Relaxed surfaces of Mn2FePt5 (P4/mmm)

Miller indices refer to the conventional cell with roughly a = 3.9 Å, c = 7.6 Å. A slab's termination, or an adsorbate's site, needn't be the most stable one. Unless it was free, the lattice is the bulk crystal's, which may come from another functional.

A (112) slab (5 Fe, 10 Mn and 25 Pt atoms, net moment 24.7 μB), relaxed in r2SCAN:
40
Lattice="5.566 0 0 0 9.3917 0 0 0 23.3674" pbc="T T F"
Mn 2.783 7.777 7.021
Pt 1.413 0.659 7.221
Pt 4.153 0.659 7.221
Pt 2.783 3.046 7.216
Mn 0 3.065 7.218
Pt 1.396 5.518 7.247
Pt 4.17 5.518 7.247
Fe 0 7.772 7.256
Mn 2.783 1.391 9.441
Mn 0 6.058 9.403
Fe 2.783 6.066 9.391
Pt 1.401 8.318 9.367
Pt 4.165 8.318 9.367
Pt 0 1.378 9.473
Pt 1.396 3.805 9.527
Pt 4.17 3.805 9.527
Pt 1.391 6.714 11.6
Pt 4.175 6.714 11.6
Fe 0 4.444 11.684
Mn 2.783 4.444 11.684
Mn 0 9.14 11.684
Pt 2.783 9.14 11.684
Pt 1.391 2.173 11.767
Pt 4.175 2.173 11.767
Pt 1.396 5.083 13.841
Pt 4.17 5.083 13.841
Pt 0 7.509 13.895
Mn 2.783 7.497 13.926
Pt 1.401 0.569 14
Pt 4.165 0.569 14
Mn 0 2.829 13.964
Fe 2.783 2.822 13.976
Fe 0 1.115 16.112
Pt 1.396 3.37 16.12
Pt 4.17 3.37 16.12
Mn 0 5.822 16.149
Pt 1.413 8.229 16.147
Pt 4.153 8.229 16.147
Pt 2.783 5.842 16.152
Mn 2.783 1.111 16.346

A (001) slab (2 Fe, 4 Mn and 10 Pt atoms, net moment 9.8 μB), relaxed in r2SCAN with the first 8 atoms held:
16
Lattice="3.9357 0 0 0 3.9357 0 0 0 27.4161" pbc="T T F"
Pt 1.968 0 10.718
Pt 0 1.968 10.718
Mn 0 0 12.711
Pt 1.968 1.968 12.711
Pt 1.968 0 14.705
Pt 0 1.968 14.705
Mn 0 0 16.494
Fe 1.968 1.968 16.494
Pt 1.968 0 7.19
Pt 0 1.968 7.19
Mn 0 0 8.897
Fe 1.968 1.968 8.893
Pt 1.968 0 18.281
Pt 0 1.968 18.281
Mn 0 0 20.25
Pt 1.968 1.968 20.244

A (113) slab (12 Fe, 24 Mn and 60 Pt atoms, net moment 59.7 μB), relaxed in r2SCAN:
96
Lattice="5.566 0 0 0 22.5326 0 0 0 25.4917" pbc="T T F"
Pt 0 0.613 7.259
Mn 2.783 0.605 7.301
Pt 1.391 2.973 7.708
Pt 4.175 2.973 7.708
Pt 1.388 14.289 7.756
Pt 4.178 14.289 7.756
Mn 0 5.196 7.911
Mn 2.783 16.465 7.905
Fe 2.783 5.126 8.141
Fe 0 16.422 8.171
Pt 1.417 18.624 8.548
Pt 4.149 18.624 8.548
Pt 1.375 7.342 8.562
Pt 4.191 7.342 8.562
Mn 0 20.959 8.865
Pt 2.783 20.958 8.854
Pt 0 9.638 9.032
Mn 2.783 9.659 9.039
Pt 1.39 11.997 9.477
Pt 4.176 11.997 9.477
Pt 1.385 0.748 9.599
Pt 4.181 0.748 9.599
Fe 0 3.017 9.925
Mn 2.783 2.989 9.929
Mn 0 14.234 9.936
Fe 2.783 14.236 9.888
Pt 1.385 5.216 10.325
Pt 4.181 5.216 10.325
Pt 1.403 16.494 10.342
Pt 4.163 16.494 10.342
Mn 0 7.624 10.883
Pt 2.783 7.602 10.914
Pt 0 18.879 10.877
Mn 2.783 18.888 10.873
Pt 1.391 21.233 11.412
Pt 4.175 21.233 11.412
Pt 1.387 9.986 11.464
Pt 4.178 9.986 11.464
Mn 2.783 12.218 11.728
Fe 2.783 0.946 11.827
Mn 0 0.955 11.843
Fe 0 12.2 11.778
Pt 1.393 3.192 12.208
Pt 4.173 3.192 12.208
Pt 1.394 14.447 12.182
Pt 4.172 14.447 12.182
Pt 0 5.571 12.739
Mn 2.783 5.552 12.75
Mn 0 16.827 12.742
Pt 2.783 16.808 12.752
Pt 1.389 7.933 13.31
Pt 4.177 7.933 13.31
Pt 1.39 19.187 13.284
Pt 4.176 19.187 13.284
Mn 2.783 21.424 13.649
Fe 2.783 10.179 13.714
Fe 0 21.433 13.665
Mn 0 10.161 13.764
Pt 1.395 12.393 14.028
Pt 4.17 12.393 14.028
Pt 1.392 1.147 14.08
Pt 4.174 1.147 14.08
Mn 0 3.491 14.619
Pt 2.783 3.5 14.615
Pt 0 14.777 14.578
Mn 2.783 14.756 14.608
Pt 1.38 5.886 15.15
Pt 4.186 5.886 15.15
Pt 1.398 17.163 15.166
Pt 4.168 17.163 15.166
Fe 0 8.143 15.604
Mn 2.783 8.145 15.556
Mn 0 19.391 15.563
Fe 2.783 19.362 15.566
Pt 1.398 21.631 15.892
Pt 4.168 21.631 15.892
Pt 1.393 10.382 16.015
Pt 4.173 10.382 16.015
Mn 0 12.72 16.452
Pt 2.783 12.742 16.46
Pt 0 1.422 16.637
Mn 2.783 1.42 16.626
Pt 1.366 3.755 16.944
Pt 4.2 3.755 16.944
Pt 1.408 15.037 16.93
Pt 4.158 15.037 16.93
Fe 2.783 5.957 17.32
Fe 0 17.253 17.351
Mn 0 5.914 17.587
Mn 2.783 17.183 17.581
Pt 1.395 8.09 17.736
Pt 4.171 8.09 17.736
Pt 1.392 19.407 17.784
Pt 4.174 19.407 17.784
Mn 0 21.775 18.191
Pt 2.783 21.766 18.232

A (100) slab (3 Fe, 6 Mn and 15 Pt atoms, net moment 15.1 μB), relaxed in r2SCAN with the first 8 atoms held:
24
Lattice="3.9357 0 0 0 7.5647 0 0 0 24.1194" pbc="T T F"
Mn 0 0 11.076
Pt 1.968 1.789 11.076
Mn 0 3.782 11.076
Pt 1.968 5.776 11.076
Fe 1.968 0 13.044
Pt 0 1.789 13.044
Pt 1.968 3.782 13.044
Pt 0 5.776 13.044
Mn 0 0 6.922
Pt 1.968 1.765 7.213
Mn 0 3.782 7.22
Pt 1.968 5.8 7.213
Fe 1.968 0 9.099
Pt 0 1.761 9.112
Pt 1.968 3.782 9.07
Pt 0 5.804 9.112
Mn 0 0 15.034
Pt 1.968 1.771 15.007
Mn 0 3.782 15.041
Pt 1.968 5.794 15.007
Pt 0 1.802 16.909
Pt 1.968 3.782 16.904
Pt 0 5.763 16.909
Fe 1.968 0 16.983
